Relaxed point defects in HfTi4N6 (Cmcm)

Each is one defect in a periodic cell, named by the atoms that it adds and removes. Nearby atoms may have rearranged, and its site needn't be the most stable one. Unless it was free, the lattice is the bulk crystal's, which may come from another functional.

One Ti vacancy (Hf10N60Ti39), relaxed in r2SCAN:
109
Lattice="-7.4059 -4.9146 0 7.4059 -4.9146 0 0 0 15.1678" pbc="T T T"
N 0 -9.825 0
N -1.483 -4.912 0.005
N 1.483 -4.912 0.005
Ti -1.481 -8.504 0.699
Ti 1.481 -8.504 0.699
Ti -2.957 -3.596 0.695
Ti 0 -3.59 0.704
Ti 2.957 -3.596 0.695
N -2.965 -7.179 1.289
N 0 -7.174 1.284
N 2.965 -7.179 1.289
N -1.479 -2.264 1.29
N 1.479 -2.264 1.29
Ti -4.448 -5.926 2.029
Ti 4.448 -5.926 2.029
Ti 0 -0.982 2.019
Ti -1.484 -5.938 2.052
Ti 1.484 -5.938 2.052
N -5.929 -4.505 2.494
N -2.963 -4.511 2.477
N 0 -4.512 2.482
N 2.963 -4.511 2.477
N 5.929 -4.505 2.494
N -4.442 -6.788 3.792
N -1.497 -6.772 3.794
N 1.497 -6.772 3.794
N 4.442 -6.788 3.792
Hf -1.485 -3.455 3.809
Hf 1.485 -3.455 3.809
Hf -4.446 -3.447 3.795
Hf 4.446 -3.447 3.795
N 0 -1.879 3.797
Hf 0 -8.327 3.868
N -5.906 -4.538 5.125
N -2.967 -4.504 5.106
N 0 -4.511 5.118
N 2.967 -4.504 5.106
N 5.906 -4.538 5.125
Ti 0 -1.046 5.541
Ti -4.439 -5.914 5.557
Ti -1.451 -5.919 5.612
Ti 1.451 -5.919 5.612
Ti 4.439 -5.914 5.557
N 0 -7.262 6.134
N -2.95 -7.167 6.305
N 2.95 -7.167 6.305
N -1.485 -2.266 6.302
N 1.485 -2.266 6.302
Ti -1.431 -8.469 6.901
Ti 1.431 -8.469 6.901
Ti 0 -3.651 6.931
Ti -2.999 -3.585 6.885
Ti 2.999 -3.585 6.885
N 0 -9.822 7.594
N -4.42 -4.935 7.572
N -1.533 -4.868 7.552
N 1.533 -4.868 7.552
N 4.42 -4.935 7.572
Ti -2.844 -6.228 8.27
Ti 2.844 -6.228 8.27
Ti -1.511 -1.323 8.285
Ti 1.511 -1.323 8.285
N -1.554 -7.656 8.833
N 1.554 -7.656 8.833
N 0 -2.655 8.859
N -2.977 -2.645 8.863
N 2.977 -2.645 8.863
Ti 0 -8.733 9.571
Ti -1.402 -3.993 9.559
Ti 1.402 -3.993 9.559
Ti -4.393 -3.901 9.617
Ti 4.393 -3.901 9.617
N -5.921 -5.313 10.037
N -2.94 -5.334 10.043
N 2.94 -5.334 10.043
N 5.921 -5.313 10.037
N 0 -5.242 10.146
Hf -1.468 -6.372 11.344
Hf 1.468 -6.372 11.344
Hf 0 -1.449 11.346
N 0 -7.953 11.352
Hf -4.443 -6.391 11.36
Hf 4.443 -6.391 11.36
N -4.437 -3.052 11.373
N 4.437 -3.052 11.373
N -1.48 -3.023 11.373
N 1.48 -3.023 11.373
N -5.924 -5.311 12.68
N -2.957 -5.311 12.684
N 0 -5.302 12.701
N 2.957 -5.311 12.684
N 5.924 -5.311 12.68
Ti -4.444 -3.903 13.138
Ti -1.479 -3.878 13.088
Ti 1.479 -3.878 13.088
Ti 4.444 -3.903 13.138
Ti 0 -8.819 13.154
N -1.48 -7.556 13.876
N 1.48 -7.556 13.876
N -2.963 -2.641 13.876
N 0 -2.644 13.891
N 2.963 -2.641 13.876
Ti -2.956 -6.228 14.463
Ti 0 -6.226 14.473
Ti 2.956 -6.228 14.463
Ti -1.484 -1.312 14.472
Ti 1.484 -1.312 14.472
N -4.446 -4.911 15.166
N 4.446 -4.911 15.166

One Hf vacancy (Hf9N60Ti40), relaxed in r2SCAN:
109
Lattice="-7.4059 -4.9146 0 7.4059 -4.9146 0 0 0 15.1678" pbc="T T T"
Ti -1.461 -8.537 0.748
Ti 1.461 -8.537 0.748
Ti -2.976 -3.647 0.7
Ti 0 -3.584 0.708
Ti 2.976 -3.647 0.7
N 0 -7.161 1.183
N -2.948 -7.2 1.263
N 2.948 -7.2 1.263
N -1.472 -2.276 1.287
N 1.472 -2.276 1.287
Ti -4.412 -5.979 2.047
Ti 4.412 -5.979 2.047
Ti -1.453 -5.978 2.065
Ti 1.453 -5.978 2.065
Ti 0 -0.946 2.12
N -5.845 -4.606 2.4
N 5.845 -4.606 2.4
N -2.975 -4.53 2.46
N 0 -4.523 2.468
N 2.975 -4.53 2.46
N -4.396 -6.85 3.792
N 4.396 -6.85 3.792
N -1.514 -6.695 3.792
N 1.514 -6.695 3.792
Hf -4.646 -3.466 3.792
Hf -1.528 -3.493 3.792
Hf 1.528 -3.493 3.792
Hf 4.646 -3.466 3.792
N 0 -1.909 3.792
N -2.975 -4.53 5.124
N 0 -4.523 5.116
N 2.975 -4.53 5.124
N -5.845 -4.606 5.184
N 5.845 -4.606 5.184
Ti -4.412 -5.979 5.537
Ti -1.453 -5.978 5.519
Ti 1.453 -5.978 5.519
Ti 4.412 -5.979 5.537
Ti 0 -0.946 5.464
N -2.948 -7.2 6.321
N 2.948 -7.2 6.321
N -1.472 -2.276 6.297
N 1.472 -2.276 6.297
N 0 -7.161 6.4
Ti -1.461 -8.537 6.835
Ti 1.461 -8.537 6.835
Ti -2.976 -3.647 6.883
Ti 0 -3.584 6.876
Ti 2.976 -3.647 6.883
N -4.433 -4.924 7.61
N -1.482 -4.912 7.603
N 1.482 -4.912 7.603
N 4.433 -4.924 7.61
N 0 -0.006 7.589
Ti -2.95 -6.246 8.302
Ti 0 -6.227 8.299
Ti 2.95 -6.246 8.302
Ti -1.492 -1.324 8.266
Ti 1.492 -1.324 8.266
N -1.484 -7.567 8.888
N 1.484 -7.567 8.888
N 0 -2.65 8.868
N -2.962 -2.649 8.875
N 2.962 -2.649 8.875
Ti 0 -8.82 9.616
Ti -4.447 -3.904 9.617
Ti -1.478 -3.89 9.616
Ti 1.478 -3.89 9.616
Ti 4.447 -3.904 9.617
N -5.93 -5.32 10.062
N -2.965 -5.32 10.064
N 0 -5.308 10.069
N 2.965 -5.32 10.064
N 5.93 -5.32 10.062
N 0 -7.958 11.376
Hf -4.447 -6.38 11.376
Hf -1.483 -6.383 11.376
Hf 1.483 -6.383 11.376
Hf 4.447 -6.38 11.376
N -4.441 -3.045 11.376
N -1.482 -3.039 11.376
N 1.482 -3.039 11.376
N 4.441 -3.045 11.376
Hf 0 -1.459 11.376
N -5.93 -5.32 12.69
N -2.965 -5.32 12.688
N 0 -5.308 12.683
N 2.965 -5.32 12.688
N 5.93 -5.32 12.69
Ti 0 -8.82 13.136
Ti -4.447 -3.904 13.134
Ti -1.478 -3.89 13.136
Ti 1.478 -3.89 13.136
Ti 4.447 -3.904 13.134
N -1.484 -7.567 13.863
N 1.484 -7.567 13.863
N 0 -2.65 13.884
N -2.962 -2.649 13.877
N 2.962 -2.649 13.877
Ti -2.95 -6.246 14.449
Ti 2.95 -6.246 14.449
Ti 0 -6.227 14.453
Ti -1.492 -1.324 14.486
Ti 1.492 -1.324 14.486
N -4.433 -4.924 15.142
N -1.482 -4.912 15.148
N 1.482 -4.912 15.148
N 4.433 -4.924 15.142
N 0 -0.006 15.162
